Relaxed structures from a DFT study of SiMe3(OMe) adsorbed on bare θ-TaN(0001), ending in Ta

They can include metastable forms and reference structures, such as a clean host or a free molecule. Learned potentials proposed many of the starting structures, and made any amorphous part.

A slab (C4H12N36OSiTa48), relaxed in vdW-DF2 with the first 36 atoms held:
102
Lattice="10.427 0 0 -5.2135 9.03 0 0 0 30.819" pbc="T T F"
Ta 0 0 5.137
Ta 5.214 0 5.137
Ta 2.606 1.505 5.137
Ta 7.82 1.505 5.137
Ta 0 3.01 5.137
Ta 5.214 3.01 5.137
Ta -2.606 4.515 5.137
Ta 2.606 4.515 5.137
Ta 0 6.02 5.137
Ta 5.213 6.02 5.137
Ta -2.606 7.525 5.137
Ta 2.606 7.525 5.137
N 3.475 0 6.616
N 8.689 0 6.616
N 0.869 1.505 6.616
N 6.083 1.505 6.616
N -1.738 3.01 6.616
N 3.475 3.01 6.616
N 0.869 4.515 6.616
N 6.083 4.515 6.616
N -1.738 6.02 6.616
N 3.475 6.02 6.616
N -4.345 7.525 6.616
N 0.869 7.525 6.616
Ta 0 0 8.095
Ta 5.214 0 8.095
Ta 2.606 1.505 8.095
Ta 7.82 1.505 8.095
Ta 0 3.01 8.095
Ta 5.214 3.01 8.095
Ta -2.606 4.515 8.095
Ta 2.606 4.515 8.095
Ta 0 6.02 8.095
Ta 5.213 6.02 8.095
Ta -2.606 7.525 8.095
Ta 2.606 7.525 8.095
N 8.685 0.001 9.575
N 0.868 1.504 9.574
N 6.08 1.509 9.579
N 3.477 3.011 9.579
N 8.686 3.01 9.578
N 0.871 4.513 9.575
N 6.082 4.514 9.583
N -1.738 6.017 9.575
N 3.476 6.019 9.58
N 0.87 7.524 9.574
N 6.081 7.522 9.574
N -1.738 9.029 9.574
Ta 5.213 0.004 11.058
Ta 2.609 1.504 11.058
Ta 7.814 1.51 11.066
Ta -0.001 3.008 11.058
Ta 5.211 3.015 11.081
Ta 2.611 4.513 11.068
Ta 7.819 4.515 11.07
Ta 0.005 6.018 11.056
Ta 5.216 6.017 11.07
Ta -2.606 7.522 11.055
Ta 2.606 7.528 11.064
Ta 5.21 9.028 11.055
N 8.682 0.008 12.497
N 0.871 1.5 12.493
N 6.068 1.514 12.52
N 3.48 3.003 12.525
N 8.691 3.001 12.516
N 0.879 4.502 12.497
N 6.079 4.503 12.528
N -1.726 6.028 12.504
N 3.475 6.027 12.539
N -4.341 7.527 12.492
N 0.866 7.528 12.492
N -1.742 9.025 12.501
Ta 0.007 0.025 13.991
Ta 2.579 1.488 14.001
Ta 7.84 1.498 14.027
Ta 0.038 3.011 14.014
Ta -2.589 4.488 14.032
Ta 2.578 4.501 14.047
Ta -0.021 6.019 13.994
Ta 5.203 6.029 14.022
Ta -2.61 7.527 14.002
Ta 2.575 7.562 14.025
Ta -0.008 9.001 13.996
Ta 5.189 2.943 14.136
H 6.95 6.016 15.025
C 3.455 5.965 15.51
H 2.948 5.064 15.994
O 5.346 3.055 16.338
Si 7.136 3.182 16.387
H 3.703 6.543 16.404
H 7.751 0.691 16.823
H 3.475 2.72 17.16
H 4.641 1.397 17.426
C 7.736 1.639 17.363
C 4.511 2.482 17.395
H 6.87 5.481 17.423
H 8.753 1.841 17.712
C 7.433 4.58 17.666
H -1.934 4.84 17.711
H 7.093 1.51 18.241
H 4.796 2.93 18.348
H 7.129 4.221 18.657
